Relaxed crystal structures

La3VO5(OH)3 (P21/m), relaxed in r2SCAN+U+rVV10:
{"group": "P2_1/m", "cell": {"a": 5.659, "b": 10.623, "c": 6.39, "beta": 104.56}, "sites": [["La", "2e", 0.2234, 0.25, 0.1982], ["La", "4f", 0.3117, 0.0443, 0.6996], ["V", "2e", 0.81, 0.25, 0.5274], ["O", "2e", 0.4696, 0.25, 0.9163], ["O", "2e", 0.9519, 0.25, 0.7969], ["O", "4f", 0.0111, 0.6275, 0.5982], ["O", "4f", 0.2641, 0.02, 0.07], ["O", "4f", 0.4563, 0.6323, 0.5391], ["H", "2e", 0.6407, 0.25, 0.9161], ["H", "4f", 0.1524, 0.5423, 0.0993]]}

VO(OH) (Pnma), relaxed in r2SCAN+U+rVV10:
{"group": "Pbnm", "cell": {"a": 4.585, "b": 9.844, "c": 3.078}, "sites": [["V", "4c", 0.0515, 0.8544, 0.25], ["O", "4c", 0.7046, 0.2016, 0.25], ["O", "4c", 0.196, 0.055, 0.25], ["H", "4c", 0.3999, 0.0856, 0.25]]}

VO(OH) (Pc), relaxed in r2SCAN+U+rVV10:
{"group": "Pc", "cell": {"a": 3.01, "b": 4.436, "c": 5.706, "beta": 120.27}, "sites": [["V", "2a", 0, 0.2264, 0], ["O", "2a", 0.3112, 0.01, 0.3373], ["O", "2a", 0.6451, 0.4897, 0.6461], ["H", "2a", 0.5095, 0.3118, 0.5207]]}

VO(OH) (Pc), relaxed in r2SCANh:
{"group": "Pc", "cell": {"a": 3.009, "b": 4.446, "c": 5.698, "beta": 120.27}, "sites": [["V", "2a", 0, 0.2244, 0], ["O", "2a", 0.3098, 0.0079, 0.3358], ["O", "2a", 0.6454, 0.4924, 0.6468], ["H", "2a", 0.5108, 0.3171, 0.522]]}

VPO4·H2O (C2/c), relaxed in r2SCAN+U+rVV10:
{"group": "C2/c", "cell": {"a": 6.65, "b": 7.828, "c": 7.493, "beta": 118.05}, "sites": [["V", "4b", 0, 0.5, 0], ["P", "4e", 0, 0.1682, 0.25], ["O", "8f", 0.1849, 0.0567, 0.4111], ["O", "8f", 0.1102, 0.2814, 0.1506], ["O", "4e", 0, 0.6336, 0.25], ["H", "8f", 0.1394, 0.7086, 0.2996]]}

Al2VO3(OH)3 (Pmn21), relaxed in r2SCAN+U+rVV10:
{"group": "Pmn2_1", "cell": {"a": 8.709, "b": 4.283, "c": 4.768}, "sites": [["V", "2a", 0, 0.2254, 0], ["Al", "4b", 0.3321, 0.2259, 0.0025], ["O", "2a", 0, 0.5085, 0.3645], ["O", "4b", 0.3237, 0.4918, 0.3507], ["O", "2a", 0, -0.0067, 0.6522], ["O", "4b", 0.3258, 0.0091, 0.6641], ["H", "2a", 0, 0.3143, 0.4843], ["H", "4b", 0.3243, 0.3039, 0.4825]]}

Cr2VO3(OH)3 (Pmn21), relaxed in r2SCAN+U+rVV10:
{"group": "Pmn2_1", "cell": {"a": 8.915, "b": 4.363, "c": 4.885}, "sites": [["V", "2a", 0, 0.2242, 0], ["Cr", "4b", 0.3317, 0.2344, 0.0069], ["O", "2a", 0, 0.4956, 0.3594], ["O", "4b", 0.3312, 0.4869, 0.3594], ["O", "2a", 0, 0.0037, 0.659], ["O", "4b", 0.3313, 0.0128, 0.6599], ["H", "2a", 0, 0.3093, 0.4822], ["H", "4b", 0.3308, 0.3006, 0.4875]]}

Cr2VO3(OH)3 (Cm), relaxed in r2SCAN+U+rVV10:
{"group": "Cm", "cell": {"a": 5.192, "b": 8.998, "c": 4.835, "beta": 111.05}, "sites": [["V", "2a", 0, 0, 0], ["Cr", "4b", 0.005, 0.3332, 0.0141], ["O", "2a", 0.4175, 0, 0.2446], ["O", "4b", 0.4143, 0.3315, 0.2448], ["O", "2a", 0.5942, 0, 0.8001], ["O", "4b", 0.6031, 0.3299, 0.7992], ["H", "2a", 0.4906, 0, 0.4738], ["H", "4b", 0.4925, 0.3291, 0.4745]]}

VPO4·2H2O (P21/c), relaxed in r2SCAN+U+rVV10:
{"group": "P2_1/n", "cell": {"a": 5.239, "b": 9.971, "c": 8.55, "beta": 93.58}, "sites": [["V", "4e", 0.4079, 0.3259, 0.2815], ["P", "4e", -0.0896, 0.1404, 0.1708], ["O", "4e", 0.1871, 0.1691, 0.2365], ["O", "4e", -0.141, 0.2046, 0.0088], ["O", "4e", -0.2784, 0.1994, 0.2829], ["O", "4e", -0.1208, -0.0135, 0.1606], ["O", "4e", 0.0891, 0.4405, 0.2411], ["O", "4e", 0.4624, 0.3564, 0.0565], ["H", "4e", -0.0726, 0.4376, 0.293], ["H", "4e", 0.143, 0.5358, 0.2416], ["H", "4e", 0.3308, 0.3457, -0.0305], ["H", "4e", 0.6174, 0.3103, 0.0228]]}

Al2VO3(OH)3 (P212121), relaxed in r2SCAN+U+rVV10:
{"group": "P2_12_12_1", "cell": {"a": 17.384, "b": 4.267, "c": 4.768}, "sites": [["V", "4a", 0.1251, 0.2432, -0.0141], ["Al", "4a", 0.2914, 0.258, 0.0226], ["Al", "4a", -0.0414, 0.2681, 0.0146], ["O", "4a", 0.1249, 0.5001, 0.3607], ["O", "4a", 0.1252, -0.0088, 0.6433], ["O", "4a", 0.2878, 0.4983, 0.3551], ["O", "4a", 0.2872, 0.0174, 0.6651], ["O", "4a", -0.0387, 0.5134, 0.3432], ["O", "4a", -0.0362, 0.0284, 0.659], ["H", "4a", 0.1238, 0.2969, 0.4754], ["H", "4a", 0.2863, 0.2111, 0.5388], ["H", "4a", -0.0384, 0.2194, 0.5317]]}

CrO(OH) (P212121), relaxed in r2SCAN+U+rVV10:
{"group": "P2_12_12_1", "cell": {"a": 5.89, "b": 4.3, "c": 4.865}, "sites": [["Cr", "4a", 0.125, 0.2448, -0.0075], ["O", "4a", 0.1242, 0.4798, 0.3547], ["O", "4a", 0.1257, 0.0103, 0.6455], ["H", "4a", 0.1259, 0.2776, 0.4816]]}

Cr2VO3(OH)3 (P212121), relaxed in r2SCAN+U+rVV10:
{"group": "P2_12_12_1", "cell": {"a": 17.895, "b": 4.344, "c": 4.883}, "sites": [["V", "4a", 0.1262, 0.2437, -0.0101], ["Cr", "4a", 0.2912, 0.2544, 0.0208], ["Cr", "4a", -0.0416, 0.2672, 0.0104], ["O", "4a", 0.1253, 0.4915, 0.3597], ["O", "4a", 0.1254, 0.0055, 0.6519], ["O", "4a", 0.2911, 0.4933, 0.362], ["O", "4a", 0.2897, 0.0215, 0.6605], ["O", "4a", -0.0424, 0.5147, 0.3481], ["O", "4a", -0.0397, 0.0298, 0.6492], ["H", "4a", 0.1241, 0.2971, 0.4792], ["H", "4a", 0.2889, 0.2138, 0.5373], ["H", "4a", -0.0414, 0.2193, 0.5271]]}

V2O2(OH)3 (Cm), relaxed in r2SCAN+U+rVV10:
{"group": "Cm", "cell": {"a": 12.085, "b": 2.996, "c": 4.753, "beta": 98.6}, "sites": [["V", "2a", 0.136, 0, -0.094], ["V", "2a", -0.1299, 0, 0.153], ["O", "2a", 0.0108, 0, 0.021], ["O", "2a", 0.3121, 0, -0.1182], ["O", "2a", -0.2963, 0, 0.1871], ["O", "2a", 0.6199, 0, -0.3491], ["O", "2a", 0.4094, 0, 0.4267], ["H", "2a", 0.4916, 0, 0.5114], ["H", "2a", 0.672, 0, 0.375], ["H", "2a", 0.345, 0, -0.2993]]}

Al2VO3(OH)3 (Pnma), relaxed in r2SCAN+U+rVV10:
{"group": "Pbnm", "cell": {"a": 4.459, "b": 9.537, "c": 8.741}, "sites": [["V", "4c", 0.0504, 0.8539, 0.25], ["Al", "8d", 0.0506, 0.8572, 0.5817], ["O", "4c", 0.7176, 0.1948, 0.25], ["O", "8d", 0.6942, 0.1996, 0.5748], ["O", "4c", 0.1904, 0.0603, 0.25], ["O", "8d", 0.1973, 0.0521, 0.5742], ["H", "4c", 0.404, 0.0884, 0.25], ["H", "8d", 0.4065, 0.0894, 0.5753]]}

Al2VO3(OH)3 (Pnma), relaxed in r2SCAN+U+rVV10:
{"group": "Pbnm", "cell": {"a": 4.449, "b": 28.796, "c": 2.887}, "sites": [["V", "4c", 0.055, -0.0491, 0.25], ["Al", "4c", 0.0453, 0.2841, 0.25], ["Al", "4c", 0.0597, 0.6227, 0.25], ["O", "4c", 0.6803, 0.0703, 0.25], ["O", "4c", 0.703, 0.3946, 0.25], ["O", "4c", 0.7144, 0.7334, 0.25], ["O", "4c", 0.2074, 0.0192, 0.25], ["O", "4c", 0.1875, 0.3487, 0.25], ["O", "4c", 0.1986, 0.6868, 0.25], ["H", "4c", 0.4134, 0.0334, 0.25], ["H", "4c", 0.3982, 0.3605, 0.25], ["H", "4c", 0.4111, 0.6975, 0.25]]}
